Relaxed structures: I41/amd Mo2N(001) on Fm-3m TaN(100)

1 cell of Mo2N(001) on 2 of TaN(100), with [010] along [001]; the film is strained by +3.1% and +3.1% in the plane and −2.8% along its normal. The learned potential PET-MAD placed the film on the substrate, for up to three pairs of terminations. DFT then relaxed up to 6 Å on each side of the interface, with the rest of the substrate held and the rest of the film rigid, and the same atoms of each slab alone.

The interface (12 Mo, 18 N and 12 Ta atoms), relaxed in r2SCAN+rVV10:
42
Lattice="3.1032 3.1032 0 -3.1032 3.1032 0 0 0 38.4" pbc="T T F"
N -0.277 3.003 7.685
N 2.826 3.003 7.685
Ta 1.272 1.448 8.046
Ta 1.272 4.551 8.046
Ta -0.238 3.025 9.971
Ta 2.865 3.025 9.971
N 1.314 1.476 10.222
N 1.314 4.58 10.222
N -0.301 3.011 12.226
N 2.802 3.011 12.226
Ta 1.259 1.462 12.437
Ta 1.259 4.565 12.437
Ta -0.121 2.861 14.437
Ta 2.756 3.099 14.547
N 1.16 4.68 14.515
N -1.636 4.387 14.579
Ta 1.41 4.449 16.59
Ta 1.233 1.449 16.701
N -0.297 3.05 16.707
N -0.176 5.964 16.736
N 1.232 4.591 18.719
Ta -0.15 2.872 18.919
N -1.7 4.411 18.91
Ta 2.77 3.042 18.957
Mo 1.475 4.339 20.843
N -0.038 5.855 21.009
Mo -1.595 4.308 21.065
Mo -0.078 2.791 22.743
N 1.465 4.36 22.926
Mo -0.146 5.969 23.052
Mo -1.649 4.364 24.668
N -0.117 2.838 24.807
Mo 1.393 4.424 24.965
Mo -0.146 5.967 26.548
N -1.618 4.333 26.727
Mo -0.097 2.811 26.875
Mo 1.434 4.384 28.64
N -0.061 5.874 28.578
Mo -1.683 4.396 28.807
Mo -0.059 2.782 30.418
Mo 2.896 2.909 30.523
N 1.372 4.444 30.763

The strained slab of I41/amd Mo2N(001) alone (12 Mo and 6 N atoms), relaxed in r2SCAN+rVV10:
18
Lattice="3.1032 3.1032 0 -3.1032 3.1032 0 0 0 23.04" pbc="T T F"
N 2.79 3.122 6.523
Mo 1.267 4.716 6.754
Mo 1.314 1.495 6.898
Mo -0.229 3.059 8.479
Mo 2.802 3.057 8.641
N 1.341 4.511 8.704
Mo 1.297 1.489 10.409
N -0.257 3.043 10.565
Mo 1.237 4.693 10.736
Mo 2.798 3.109 12.288
N 1.327 1.475 12.468
Mo -0.256 3.056 12.615
N 2.883 3.015 14.318
Mo 1.276 4.629 14.38
Mo 1.261 1.538 14.547
Mo -0.218 3.027 16.158
Mo 2.737 3.154 16.263
N 1.213 4.689 16.503
